Relaxed structures: P42/mnm RuO2(100) on Pm-3m SrTiO3(110)

3 cells of RuO2(100) on 2 of SrTiO3(110), with [01-1] along [1-10]; the film is strained by +2.4% and +0.8% in the plane and −2.1% along its normal. The learned potential PET-MAD placed the film on the substrate, for up to three pairs of terminations. DFT then relaxed up to 6 Å on each side of the interface, with the rest of the substrate held and the rest of the film rigid, and the same atoms of each slab alone.

The interface (78 O, 18 Ru, 14 Sr and 14 Ti atoms), relaxed in r2SCAN+rVV10:
124
Lattice="0 5.5182 0 -7.804 0 0 0 0 46.08" pbc="T T F"
O -5.85 4.438 6.912
O -1.948 4.438 6.912
O -7.802 2.602 7.818
O -3.9 2.602 7.818
Ti -5.852 3.034 7.941
Ti -1.95 3.034 7.941
Sr -7.802 0.075 7.994
Sr -3.901 0.075 7.994
O -5.852 1.203 9.231
O -1.95 1.203 9.231
O -5.854 3.964 9.491
O -1.952 3.964 9.491
Ti -5.851 0.065 10.718
Ti -1.949 0.065 10.718
O -3.902 5.502 10.726
O 0 5.502 10.726
Sr -7.803 2.793 10.764
Sr -3.901 2.793 10.764
O -5.853 1.38 12.111
O -1.951 1.38 12.111
O -5.853 4.139 12.111
O -1.951 4.139 12.111
Sr -3.902 0 13.49
Sr 0 0 13.49
Ti -5.853 2.759 13.49
O -3.902 2.759 13.49
Ti -1.951 2.759 13.49
O 0 2.759 13.49
O -5.853 1.38 14.87
O -1.951 1.38 14.87
O -5.853 4.139 14.87
O -1.951 4.139 14.87
Ti -5.853 0 16.249
O -3.902 0 16.249
Ti -1.951 0 16.249
O 0 0 16.249
Sr -3.902 2.759 16.249
Sr 0 2.759 16.249
O -5.853 1.38 17.629
O -1.951 1.38 17.629
O -5.853 4.139 17.629
O -1.951 4.139 17.629
Sr -3.902 0 19.009
Sr 0 0 19.009
Ti -5.853 2.759 19.009
O -3.902 2.759 19.009
Ti -1.951 2.759 19.009
O 0 2.759 19.009
O -1.931 4.165 20.331
O -5.896 1.333 20.379
O -1.922 1.399 20.413
O -5.875 4.075 20.439
Ti -5.824 0.025 21.745
Sr -0.019 2.768 21.726
O -3.923 5.51 21.661
Ti -1.927 0.015 21.792
Sr -3.875 2.752 21.755
O -7.796 5.465 21.832
O -2.095 4.04 23.017
O -5.786 1.326 23.172
O -2.044 1.29 23.204
O -5.734 4.12 23.275
O -0.077 2.632 24.181
Sr -3.853 0.017 24.327
Sr -7.653 0.015 24.481
Ti -5.777 2.761 24.564
Ti -1.841 2.888 24.557
O -3.914 2.58 24.73
O -1.83 4.733 25.453
O -6.53 3.74 25.969
O -6.226 1.199 26.106
O -1.471 2.546 26.435
O -4.086 4.657 26.578
Ru -7.366 2.565 27.264
Ru -2.277 4.3 27.274
Ru -4.853 0.656 27.437
O -3.004 0.441 28.13
O -0.447 4.157 28.072
O -5.621 2.34 28.176
O -0.403 1.393 28.568
O -3.026 3.241 28.667
O -5.644 5.057 28.674
Ru -2.198 1.613 29.459
Ru -4.821 3.452 29.505
Ru -7.445 5.3 29.46
O -4.006 1.83 30.334
O -6.632 3.68 30.348
O -1.409 5.51 30.329
O -6.624 0.917 30.798
O -1.4 2.756 30.802
O -4.002 4.599 30.817
Ru -4.823 0.689 31.667
Ru -7.429 2.525 31.665
Ru -2.217 4.367 31.666
O -3.031 0.464 32.52
O -5.632 2.303 32.52
O -0.429 4.142 32.52
O -0.432 1.384 32.987
O -3.033 3.223 32.987
O -5.635 5.063 32.987
Ru -2.219 1.603 33.849
Ru -4.82 3.442 33.849
Ru -7.421 5.282 33.849
O -4.01 1.831 34.705
O -6.611 3.671 34.705
O -1.408 5.51 34.705
O -6.613 0.912 35.187
O -1.411 2.751 35.187
O -4.012 4.591 35.187
Ru -4.819 0.689 36.043
Ru -7.421 2.529 36.043
Ru -2.218 4.368 36.043
O -3.032 0.459 36.906
O -5.633 2.299 36.906
O -0.43 4.138 36.906
O -0.407 1.407 37.401
O -3.008 3.247 37.401
O -5.609 5.086 37.401
Ru -2.267 1.54 38.242
Ru -4.868 3.379 38.242
Ru -7.469 5.218 38.242
O -1.292 0.162 39.148
O -3.893 2.001 39.148
O -6.494 3.841 39.148

The strained slab of P42/mnm RuO2(100) alone (36 O and 18 Ru atoms), relaxed in r2SCAN+rVV10:
54
Lattice="0 5.5182 0 -7.804 0 0 0 0 25.92" pbc="T T F"
O -6.492 1.09 6.573
O -1.289 2.93 6.573
O -3.891 4.769 6.573
Ru -4.873 0.622 7.486
Ru -7.474 2.462 7.486
Ru -2.272 4.301 7.486
O -3.012 0.496 8.323
O -5.613 2.335 8.323
O -0.41 4.174 8.322
O -0.436 1.379 8.824
O -3.038 3.219 8.824
O -5.639 5.058 8.824
Ru -2.224 1.609 9.676
Ru -4.825 3.449 9.676
Ru -7.427 5.288 9.676
O -4.019 1.829 10.537
O -6.62 3.668 10.537
O -1.417 5.508 10.537
O -6.621 0.906 11.011
O -1.419 2.745 11.011
O -4.02 4.585 11.011
Ru -4.832 0.677 11.872
Ru -7.433 2.517 11.872
Ru -2.231 4.356 11.872
O -3.039 0.456 12.723
O -5.64 2.296 12.723
O -0.437 4.135 12.723
O -0.44 1.377 13.19
O -3.041 3.216 13.19
O -5.643 5.055 13.19
Ru -2.227 1.596 14.053
Ru -4.828 3.435 14.053
Ru -7.429 5.274 14.053
O -4.018 1.824 14.908
O -6.619 3.663 14.908
O -1.416 5.503 14.908
O -6.621 0.905 15.39
O -1.419 2.744 15.39
O -4.02 4.583 15.39
Ru -4.827 0.682 16.247
Ru -7.429 2.522 16.247
Ru -2.226 4.361 16.247
O -3.04 0.452 17.11
O -5.641 2.292 17.11
O -0.438 4.131 17.11
O -0.415 1.4 17.605
O -3.016 3.24 17.605
O -5.617 5.079 17.605
Ru -2.275 1.532 18.446
Ru -4.876 3.372 18.446
Ru -7.477 5.211 18.446
O -1.3 0.155 19.351
O -3.901 1.994 19.351
O -6.502 3.834 19.351
